Relaxed structures: amorphous Y0.6Al0.4O1.29N0.14 on GaN

The learned potential PET-MAD made the insulator by melting and quenching. DFT then relaxed each cell, the stacks only partly.

A periodic stack with two interfaces, and hydrogen caps where the channel is cut (Al18Ga120H18N127O66Y27), relaxed in r2SCAN:
376
Lattice="9.5674 5.5237 0 -9.5674 5.5237 0 0 0 47.0106" pbc="T T T"
Ga 1.649 2.785 0.025
Ga -1.563 8.307 0.024
Ga -1.58 2.759 0.3
Ga -4.783 8.273 0.301
N 0.031 1.838 0.636
N -7.959 4.598 0.629
N -4.746 4.557 0.606
N 4.803 4.615 0.605
N -3.169 7.361 0.64
N 3.208 7.359 0.595
N 6.362 7.361 0.577
N -1.579 4.591 0.698
N 1.616 4.617 0.666
N -6.353 7.315 0.678
N -0.025 7.33 0.659
N -1.555 10.141 0.672
Ga -4.782 4.588 2.547
Ga 3.191 7.37 2.537
Ga 0.016 1.829 2.611
Ga -1.589 4.619 2.632
Ga 1.598 4.614 2.586
Ga 4.779 4.624 2.598
Ga -6.386 7.344 2.624
Ga -3.171 7.357 2.613
Ga 0.005 7.362 2.582
Ga 6.35 7.365 2.58
Ga -1.584 10.13 2.595
Ga 1.597 10.12 2.564
N 0 0 3.237
N -4.784 2.762 3.237
N -1.595 2.762 3.237
N 1.595 2.762 3.237
N 4.784 2.762 3.237
N -6.378 5.524 3.237
N -3.189 5.524 3.237
N 0 5.524 3.237
N 3.189 5.524 3.237
N 6.378 5.524 3.237
N -1.595 8.286 3.237
N 1.595 8.286 3.237
Ga 0 0 5.194
Ga -4.784 2.762 5.194
Ga -1.595 2.762 5.194
Ga 1.595 2.762 5.194
Ga 4.784 2.762 5.194
Ga -6.378 5.524 5.194
Ga -3.189 5.524 5.194
Ga 0 5.524 5.194
Ga 3.189 5.524 5.194
Ga 6.378 5.524 5.194
Ga -1.595 8.286 5.194
Ga 1.595 8.286 5.194
N -3.189 1.841 5.835
N 0 1.841 5.835
N 3.189 1.841 5.835
N -7.973 4.603 5.835
N -4.784 4.603 5.835
N -1.595 4.603 5.835
N 1.595 4.603 5.835
N 4.784 4.603 5.835
N 7.973 4.603 5.835
N -3.189 7.365 5.835
N 0 7.365 5.835
N 3.189 7.365 5.835
Ga -3.189 1.841 7.791
Ga 0 1.841 7.791
Ga 3.189 1.841 7.791
Ga -7.973 4.603 7.791
Ga -4.784 4.603 7.791
Ga -1.595 4.603 7.791
Ga 1.595 4.603 7.791
Ga 4.784 4.603 7.791
Ga 7.973 4.603 7.791
Ga -3.189 7.365 7.791
Ga 0 7.365 7.791
Ga 3.189 7.365 7.791
N 0 0 8.432
N -4.784 2.762 8.432
N -1.595 2.762 8.432
N 1.595 2.762 8.432
N 4.784 2.762 8.432
N -6.378 5.524 8.432
N -3.189 5.524 8.432
N 0 5.524 8.432
N 3.189 5.524 8.432
N 6.378 5.524 8.432
N -1.595 8.286 8.432
N 1.595 8.286 8.432
Ga 0 0 10.389
Ga -4.784 2.762 10.389
Ga -1.595 2.762 10.389
Ga 1.595 2.762 10.389
Ga 4.784 2.762 10.389
Ga -6.378 5.524 10.389
Ga -3.189 5.524 10.389
Ga 0 5.524 10.389
Ga 3.189 5.524 10.389
Ga 6.378 5.524 10.389
Ga -1.595 8.286 10.389
Ga 1.595 8.286 10.389
N -3.189 1.841 11.029
N 0 1.841 11.029
N 3.189 1.841 11.029
N -7.973 4.603 11.029
N -4.784 4.603 11.029
N -1.595 4.603 11.029
N 1.595 4.603 11.029
N 4.784 4.603 11.029
N 7.973 4.603 11.029
N -3.189 7.365 11.029
N 0 7.365 11.029
N 3.189 7.365 11.029
H -3.189 1.841 12.049
H 0 1.841 12.049
H 3.189 1.841 12.049
H -7.973 4.603 12.049
H -1.595 4.603 12.049
H 4.784 4.603 12.049
H -3.189 7.365 12.049
H 0 7.365 12.049
H 3.189 7.365 12.049
H -3.189 1.841 16.009
H 0 1.841 16.009
H 3.189 1.841 16.009
H -7.973 4.603 16.009
H -1.595 4.603 16.009
H 4.784 4.603 16.009
H -3.189 7.365 16.009
H 0 7.365 16.009
H 3.189 7.365 16.009
N -3.189 1.841 17.029
N 0 1.841 17.029
N 3.189 1.841 17.029
N -7.973 4.603 17.029
N -4.784 4.603 17.029
N -1.595 4.603 17.029
N 1.595 4.603 17.029
N 4.784 4.603 17.029
N 7.973 4.603 17.029
N -3.189 7.365 17.029
N 0 7.365 17.029
N 3.189 7.365 17.029
Ga 0 0 17.669
Ga -4.784 2.762 17.669
Ga -1.595 2.762 17.669
Ga 1.595 2.762 17.669
Ga 4.784 2.762 17.669
Ga -6.378 5.524 17.669
Ga -3.189 5.524 17.669
Ga 0 5.524 17.669
Ga 3.189 5.524 17.669
Ga 6.378 5.524 17.669
Ga -1.595 8.286 17.669
Ga 1.595 8.286 17.669
N 0 0 19.626
N -4.784 2.762 19.626
N -1.595 2.762 19.626
N 1.595 2.762 19.626
N 4.784 2.762 19.626
N -6.378 5.524 19.626
N -3.189 5.524 19.626
N 0 5.524 19.626
N 3.189 5.524 19.626
N 6.378 5.524 19.626
N -1.595 8.286 19.626
N 1.595 8.286 19.626
Ga -3.189 1.841 20.266
Ga 0 1.841 20.266
Ga 3.189 1.841 20.266
Ga -7.973 4.603 20.266
Ga -4.784 4.603 20.266
Ga -1.595 4.603 20.266
Ga 1.595 4.603 20.266
Ga 4.784 4.603 20.266
Ga 7.973 4.603 20.266
Ga -3.189 7.365 20.266
Ga 0 7.365 20.266
Ga 3.189 7.365 20.266
N -3.189 1.841 22.223
N 0 1.841 22.223
N 3.189 1.841 22.223
N -7.973 4.603 22.223
N -4.784 4.603 22.223
N -1.595 4.603 22.223
N 1.595 4.603 22.223
N 4.784 4.603 22.223
N 7.973 4.603 22.223
N -3.189 7.365 22.223
N 0 7.365 22.223
N 3.189 7.365 22.223
Ga 0 0 22.863
Ga -4.784 2.762 22.863
Ga -1.595 2.762 22.863
Ga 1.595 2.762 22.863
Ga 4.784 2.762 22.863
Ga -6.378 5.524 22.863
Ga -3.189 5.524 22.863
Ga 0 5.524 22.863
Ga 3.189 5.524 22.863
Ga 6.378 5.524 22.863
Ga -1.595 8.286 22.863
Ga 1.595 8.286 22.863
N 0 0 24.82
N -4.784 2.762 24.82
N -1.595 2.762 24.82
N 1.595 2.762 24.82
N 4.784 2.762 24.82
N -6.378 5.524 24.82
N -3.189 5.524 24.82
N 0 5.524 24.82
N 3.189 5.524 24.82
N 6.378 5.524 24.82
N -1.595 8.286 24.82
N 1.595 8.286 24.82
Ga -1.603 4.586 25.401
Ga -3.211 7.365 25.443
Ga 0.011 7.364 25.355
Ga -3.193 1.848 25.501
Ga -0.001 1.837 25.501
Ga 3.188 1.846 25.504
Ga -7.988 4.626 25.471
Ga -4.798 4.595 25.463
Ga 1.611 4.596 25.471
Ga 4.784 4.598 25.535
Ga 7.975 4.64 25.487
Ga 3.203 7.364 25.476
N -1.631 4.574 27.301
N 0.003 7.371 27.256
N -0.023 1.84 27.444
N -4.814 4.623 27.401
N 1.603 4.612 27.427
N -8.038 4.666 27.392
N 3.215 7.389 27.426
N -3.206 1.869 27.456
N 3.183 1.86 27.473
N 4.768 4.579 27.513
N 7.949 4.626 27.489
N -3.201 7.378 27.454
Ga -1.56 8.285 27.724
Ga -0.042 5.528 27.838
Ga -3.18 5.505 27.934
Ga 1.582 8.329 27.915
Ga -6.445 5.524 28.045
Ga -4.783 2.796 28.13
Ga -1.605 2.779 28.058
Ga 1.56 2.764 28.094
Ga 3.184 5.565 28.124
Ga 6.338 5.57 28.214
Ga -4.796 8.257 28.227
Ga -0.035 0.022 28.307
O -0.474 5.751 29.565
O 1.228 8.322 29.645
O -3.198 5.294 29.793
O -1.349 3.08 29.917
O -6.376 5.252 29.869
O 1.446 2.742 29.96
O -4.731 3.058 30.006
O 3.062 5.67 29.979
O 6.259 5.755 29.989
O -4.864 8.032 30.093
N -0.148 0.195 30.199
Al -4.783 4.779 30.438
Al -1.611 4.789 30.499
Al -0.062 1.991 30.639
Y 1.065 6.537 30.944
Y 3.067 3.769 31.142
Y 1.456 9.84 31.162
Y 7.384 4.566 31.481
Y 4.5 7.008 31.561
Al -4.38 7.38 31.733
O -4.705 5.642 31.971
O 2.482 7.767 31.997
O -2.758 7.896 31.995
O -0.152 8.267 31.964
N -1.135 5.303 32.163
O 1.624 4.787 32.298
O 5.243 5.052 32.264
O -0.152 2.435 32.384
Al -1.341 7.084 32.637
O 4.127 2.768 32.851
Al 0.111 4.183 32.952
O 8.233 5.303 33.248
O -7.552 4.76 33.337
O 4.478 8.218 33.52
Al -0.924 1.409 33.713
Al 4.856 4.215 33.757
Y -5.235 4.841 33.988
Y 1.251 8.13 33.952
O -2.363 2.198 34.273
O -0.673 7.079 34.255
O 0.349 4.161 34.703
O 3.974 5.458 34.658
O 6.061 3.616 34.852
Al 4.154 7.228 34.931
Al -8.112 5.398 34.965
N 0.181 1.165 35.198
O -3.741 6.132 35.217
O 0.575 9.453 35.511
O 2.501 7.327 35.627
O -6.495 5.426 35.657
Y -1.557 5.698 35.666
Y 7.999 4.682 35.751
Al 0.163 2.827 35.929
Al -2.74 2.302 35.972
Al -3.651 7.818 35.991
Y 2.088 5.128 36.082
O -4.5 2.681 36.166
O -1.472 3.487 36.462
O -1.982 7.932 36.684
O 6.93 6.291 36.802
O 0.167 5.879 36.993
O 1.497 3.099 37.076
Y -4.992 5.52 37.324
N -4.743 7.745 37.448
Y 0.224 8.099 37.612
O 3.31 5.252 37.839
O -0.616 10.172 37.805
O -2.867 5.512 38.037
Y 3.834 7.369 38.095
Y 0.853 0.607 38.434
Y -0.946 4.573 38.528
Y 3.277 3.219 38.616
O -6.631 5.12 38.691
O -0.81 2.409 38.854
Y 7.232 6.222 39.04
Y -2.918 7.674 39.013
O 1.901 7.763 38.974
O -0.8 7.113 39.43
N 5.351 7.46 39.565
O 2.101 1.863 39.937
O 6.622 4.232 40.066
O 0.564 4.599 40.161
N -0.371 0.358 40.37
O -4.619 7.254 40.421
Y 0.966 6.62 40.572
Y 0.283 2.511 40.847
Y -6.253 5.552 40.81
Al 4.917 7.608 41.297
Al 6.552 4.746 41.725
Al -0.006 10.385 41.724
O -5.003 3.757 42.014
O 6.164 6.455 42.108
Al -4.375 7.64 42.142
O 3.506 6.816 42.223
N -7.93 4.697 42.385
O 5.339 3.824 42.63
O -3.06 6.599 42.741
O -1.453 9.979 42.738
O 0.63 6.649 42.788
O -5.745 6.689 42.803
O 0.942 2.782 42.861
Y 2.338 8.329 43.389
Y -4.481 5.033 43.781
Y 1.48 4.562 43.945
Y 4.901 6.103 43.887
Y -7.736 6.543 43.906
Y -1.29 6.737 43.982
Al -1.473 10.174 44.518
O 4.716 8.172 44.933
O -0.081 0.047 45.12
O 3.218 5.393 45.099
O -0.107 5.25 45.203
O -6.241 5.389 45.155
O 6.641 5.464 45.157
O -2.916 5.551 45.214
O 1.355 8.122 45.206
O -1.612 8.54 45.203
O 1.892 2.785 45.279
Ga 4.744 8.282 46.78
Ga 3.167 5.532 46.923
Ga 1.572 8.261 46.949
Ga -9.524 5.515 46.963
Ga -6.343 5.462 46.959
Ga -3.159 5.493 46.987
Ga 0.01 5.496 47
Ga 6.441 5.505 46.993

A periodic stack with two interfaces, and hydrogen caps where the channel is cut (Al18Ga120H18N127O66Y27), relaxed in r2SCAN:
376
Lattice="9.5674 5.5237 0 -9.5674 5.5237 0 0 0 45.6366" pbc="T T T"
Ga -1.554 2.806 0.049
Ga 1.615 2.77 0.015
Ga 4.764 2.769 0.026
Ga 6.39 5.529 0.021
Ga -6.392 5.582 -0.003
Ga -3.15 5.595 0.034
Ga 3.197 5.576 0.046
Ga -1.556 8.319 0.011
Ga 0.003 5.58 0.082
N 0.005 1.835 0.616
N -3.162 1.863 0.592
N -7.989 4.634 0.625
N 1.603 4.633 0.643
N -4.764 4.681 0.646
N -3.175 7.422 0.63
N 3.23 7.43 0.62
N 3.183 1.881 0.687
N -1.579 4.632 0.701
N 4.796 4.634 0.652
N 7.965 4.622 0.654
N 0.036 7.401 0.68
Ga -3.188 1.843 2.582
Ga 0.002 1.833 2.583
Ga 3.188 1.844 2.61
Ga -7.978 4.607 2.572
Ga -4.784 4.617 2.587
Ga -1.594 4.608 2.625
Ga 1.596 4.605 2.597
Ga 4.786 4.605 2.599
Ga 7.974 4.605 2.594
Ga -3.187 7.374 2.591
Ga 0.008 7.373 2.608
Ga 3.192 7.38 2.581
N 0 0 3.237
N -4.784 2.762 3.237
N -1.595 2.762 3.237
N 1.595 2.762 3.237
N 4.784 2.762 3.237
N -6.378 5.524 3.237
N -3.189 5.524 3.237
N 0 5.524 3.237
N 3.189 5.524 3.237
N 6.378 5.524 3.237
N -1.595 8.286 3.237
N 1.595 8.286 3.237
Ga 0 0 5.194
Ga -4.784 2.762 5.194
Ga -1.595 2.762 5.194
Ga 1.595 2.762 5.194
Ga 4.784 2.762 5.194
Ga -6.378 5.524 5.194
Ga -3.189 5.524 5.194
Ga 0 5.524 5.194
Ga 3.189 5.524 5.194
Ga 6.378 5.524 5.194
Ga -1.595 8.286 5.194
Ga 1.595 8.286 5.194
N -3.189 1.841 5.835
N 0 1.841 5.835
N 3.189 1.841 5.835
N -7.973 4.603 5.835
N -4.784 4.603 5.835
N -1.595 4.603 5.835
N 1.595 4.603 5.835
N 4.784 4.603 5.835
N 7.973 4.603 5.835
N -3.189 7.365 5.835
N 0 7.365 5.835
N 3.189 7.365 5.835
Ga -3.189 1.841 7.792
Ga 0 1.841 7.792
Ga 3.189 1.841 7.792
Ga -7.973 4.603 7.792
Ga -4.784 4.603 7.792
Ga -1.595 4.603 7.792
Ga 1.595 4.603 7.792
Ga 4.784 4.603 7.792
Ga 7.973 4.603 7.792
Ga -3.189 7.365 7.792
Ga 0 7.365 7.792
Ga 3.189 7.365 7.792
N 0 0 8.432
N -4.784 2.762 8.432
N -1.595 2.762 8.432
N 1.595 2.762 8.432
N 4.784 2.762 8.432
N -6.378 5.524 8.432
N -3.189 5.524 8.432
N 0 5.524 8.432
N 3.189 5.524 8.432
N 6.378 5.524 8.432
N -1.595 8.286 8.432
N 1.595 8.286 8.432
Ga 0 0 10.389
Ga -4.784 2.762 10.389
Ga -1.595 2.762 10.389
Ga 1.595 2.762 10.389
Ga 4.784 2.762 10.389
Ga -6.378 5.524 10.389
Ga -3.189 5.524 10.389
Ga 0 5.524 10.389
Ga 3.189 5.524 10.389
Ga 6.378 5.524 10.389
Ga -1.595 8.286 10.389
Ga 1.595 8.286 10.389
N -3.189 1.841 11.029
N 0 1.841 11.029
N 3.189 1.841 11.029
N -7.973 4.603 11.029
N -4.784 4.603 11.029
N -1.595 4.603 11.029
N 1.595 4.603 11.029
N 4.784 4.603 11.029
N 7.973 4.603 11.029
N -3.189 7.365 11.029
N 0 7.365 11.029
N 3.189 7.365 11.029
H -3.189 1.841 12.049
H 0 1.841 12.049
H 3.189 1.841 12.049
H -7.973 4.603 12.049
H -1.595 4.603 12.049
H 4.784 4.603 12.049
H -3.189 7.365 12.049
H 0 7.365 12.049
H 3.189 7.365 12.049
H -3.189 1.841 16.009
H 0 1.841 16.009
H 3.189 1.841 16.009
H -7.973 4.603 16.009
H -1.595 4.603 16.009
H 4.784 4.603 16.009
H -3.189 7.365 16.009
H 0 7.365 16.009
H 3.189 7.365 16.009
N -3.189 1.841 17.029
N 0 1.841 17.029
N 3.189 1.841 17.029
N -7.973 4.603 17.029
N -4.784 4.603 17.029
N -1.595 4.603 17.029
N 1.595 4.603 17.029
N 4.784 4.603 17.029
N 7.973 4.603 17.029
N -3.189 7.365 17.029
N 0 7.365 17.029
N 3.189 7.365 17.029
Ga 0 0 17.669
Ga -4.784 2.762 17.669
Ga -1.595 2.762 17.669
Ga 1.595 2.762 17.669
Ga 4.784 2.762 17.669
Ga -6.378 5.524 17.669
Ga -3.189 5.524 17.669
Ga 0 5.524 17.669
Ga 3.189 5.524 17.669
Ga 6.378 5.524 17.669
Ga -1.595 8.286 17.669
Ga 1.595 8.286 17.669
N 0 0 19.626
N -4.784 2.762 19.626
N -1.595 2.762 19.626
N 1.595 2.762 19.626
N 4.784 2.762 19.626
N -6.378 5.524 19.626
N -3.189 5.524 19.626
N 0 5.524 19.626
N 3.189 5.524 19.626
N 6.378 5.524 19.626
N -1.595 8.286 19.626
N 1.595 8.286 19.626
Ga -3.189 1.841 20.266
Ga 0 1.841 20.266
Ga 3.189 1.841 20.266
Ga -7.973 4.603 20.266
Ga -4.784 4.603 20.266
Ga -1.595 4.603 20.266
Ga 1.595 4.603 20.266
Ga 4.784 4.603 20.266
Ga 7.973 4.603 20.266
Ga -3.189 7.365 20.266
Ga 0 7.365 20.266
Ga 3.189 7.365 20.266
N -3.189 1.841 22.223
N 0 1.841 22.223
N 3.189 1.841 22.223
N -7.973 4.603 22.223
N -4.784 4.603 22.223
N -1.595 4.603 22.223
N 1.595 4.603 22.223
N 4.784 4.603 22.223
N 7.973 4.603 22.223
N -3.189 7.365 22.223
N 0 7.365 22.223
N 3.189 7.365 22.223
Ga 0 0 22.863
Ga -4.784 2.762 22.863
Ga -1.595 2.762 22.863
Ga 1.595 2.762 22.863
Ga 4.784 2.762 22.863
Ga -6.378 5.524 22.863
Ga -3.189 5.524 22.863
Ga 0 5.524 22.863
Ga 3.189 5.524 22.863
Ga 6.378 5.524 22.863
Ga -1.595 8.286 22.863
Ga 1.595 8.286 22.863
N 0 0 24.82
N -4.784 2.762 24.82
N -1.595 2.762 24.82
N 1.595 2.762 24.82
N 4.784 2.762 24.82
N -6.378 5.524 24.82
N -3.189 5.524 24.82
N 0 5.524 24.82
N 3.189 5.524 24.82
N 6.378 5.524 24.82
N -1.595 8.286 24.82
N 1.595 8.286 24.82
Ga 0.018 1.831 25.445
Ga -4.801 4.593 25.448
Ga -1.595 4.62 25.417
Ga 3.199 1.852 25.494
Ga -7.952 4.595 25.468
Ga 1.594 4.596 25.453
Ga 4.796 4.595 25.5
Ga -3.206 7.368 25.478
Ga 0.004 7.363 25.463
Ga 3.177 7.359 25.467
Ga 6.351 7.353 25.463
Ga -1.601 10.114 25.497
N -0.018 1.794 27.445
N 3.195 1.888 27.424
N -4.844 4.537 27.367
N 1.583 4.546 27.379
N -7.907 4.57 27.394
N -1.613 4.593 27.372
N 4.841 4.602 27.445
N -3.241 7.303 27.42
N 0 7.305 27.392
N 3.14 7.305 27.398
N 6.336 7.36 27.458
N -1.594 10.05 27.467
Ga -1.616 2.751 27.768
Ga -3.29 5.437 27.955
Ga 0.037 5.464 28.03
Ga 3.194 5.465 27.983
Ga 0.048 10.943 28.017
Ga 1.577 2.727 28.1
Ga -6.342 5.58 28.08
Ga -1.612 8.168 28.051
Ga 1.564 8.251 28.074
Ga 4.671 8.255 28.101
Ga 6.413 5.515 28.182
Ga -4.75 8.288 28.229
O -3.236 5.085 29.811
O -0.217 5.164 29.85
O 3.056 5.229 29.814
O -9.184 5.333 29.791
O -1.641 7.561 29.799
O -6.038 5.841 29.855
O 1.444 8.207 29.91
O 4.357 8.17 29.903
O 1.611 2.843 29.954
O 6.714 5.77 29.982
N 4.833 2.983 30.125
Al -1.744 5.852 30.281
Al 3.142 3.557 30.456
Y -0.913 0.703 31.14
Y -7.358 4.655 31.07
Y 2.741 6.898 31.172
O -1.483 2.822 31.256
Y -3.699 3.178 31.329
Y -4.432 6.581 31.451
Y 5.778 4.531 31.602
Y -0.378 7.999 31.631
Y 0.495 3.92 31.749
O -2.137 6.131 31.945
O -1.645 9.849 32.036
O 2.881 3.818 32.174
O 4.724 6.617 32.171
N -5.301 4.693 32.334
O 0.766 6.012 32.364
O -8.696 5.855 32.477
O 1.695 8.478 32.47
N -4.225 8.274 33.421
Al 3.656 3.497 33.802
O -0.809 7.832 33.816
O -0.209 3.671 33.911
O -3.09 3.818 33.911
Al -4.83 4.061 33.944
Y -1.46 5.587 33.945
Al 4.678 6.437 33.931
Y -1.301 10.025 34.22
Y -7.687 5.863 34.348
N 6.486 6.081 34.325
Y 1.278 7.333 34.348
O 2.492 2.404 34.622
O 3.989 7.999 34.565
N 3.624 5.13 34.786
Y -1.78 2.316 34.909
Al -3.458 7.949 35.102
O -0.155 0.634 35.299
O -5.647 4.86 35.313
O -2.874 6.316 35.606
N 1.436 9.209 35.574
Y 1.314 3.915 35.748
O 0.139 5.87 35.684
O -2.434 9.245 35.859
Al 3.165 8.825 36.012
Y 5.562 5.233 36.263
O -4.623 8.137 36.507
O -0.795 3.531 36.753
O -2.939 1.984 37.036
Y -4.979 5.989 36.985
Y 0.49 10.474 37.165
Y -1.433 5.743 37.277
O -7.185 6.005 37.597
N 3.658 8.18 37.642
Al -1.382 2.329 37.92
O 1.889 3.302 37.869
Al -4.156 2.866 38.062
O -3.666 4.614 38.154
Al -4.096 8.396 38.2
O -0.627 0.858 38.402
O 5.47 4.576 38.457
O -2.723 7.339 38.588
Al 2.505 1.874 38.702
O -0.05 6.346 38.869
O -5.287 7.321 38.96
Y 2.012 7.745 39.148
O 0.392 9.324 39.073
O -1.307 3.294 39.415
Y 0.79 4.259 39.547
O 5.831 7.566 39.595
O 2.413 5.669 39.821
Y 4.539 5.792 40.012
Y -1.163 7.982 40.066
Y -3.774 5.747 40.222
O 1.707 1.887 40.296
Y 0.145 0.21 40.412
Al -2.41 2.589 40.6
O 3.186 7.713 41.088
O -5.506 5.744 41.37
O -2.325 6.705 41.433
O -1.691 1.288 41.541
O -3.072 3.924 41.503
O 4.371 4.402 41.579
O -1.293 9.744 41.569
O 0.677 4.356 41.679
O 1.323 10.036 41.74
O 0.105 7.42 41.844
Y 1.925 6.238 42.221
Y 3.074 1.865 42.394
Y -6.264 3.993 42.443
Al 7.762 5.473 42.711
Al 0.162 9.077 42.788
Al -1.372 6.654 42.93
Al 0.11 3.817 43.206
Al -2.993 3.959 43.225
Al 4.708 4.575 43.246
O 6.283 5.34 43.718
O 1.417 2.827 43.812
O 4.544 2.933 43.842
O -1.473 3.136 43.785
O -4.466 3.222 43.826
O -0.036 5.53 43.826
O -2.742 5.61 43.833
O 3.371 5.583 43.847
O -6.503 5.771 43.847
O -1.25 8.175 43.845
O 1.645 8.354 43.76
O -0.383 10.765 43.767
Ga -4.747 2.843 45.619
Ga 9.553 5.519 45.569
Ga 1.614 8.321 45.602
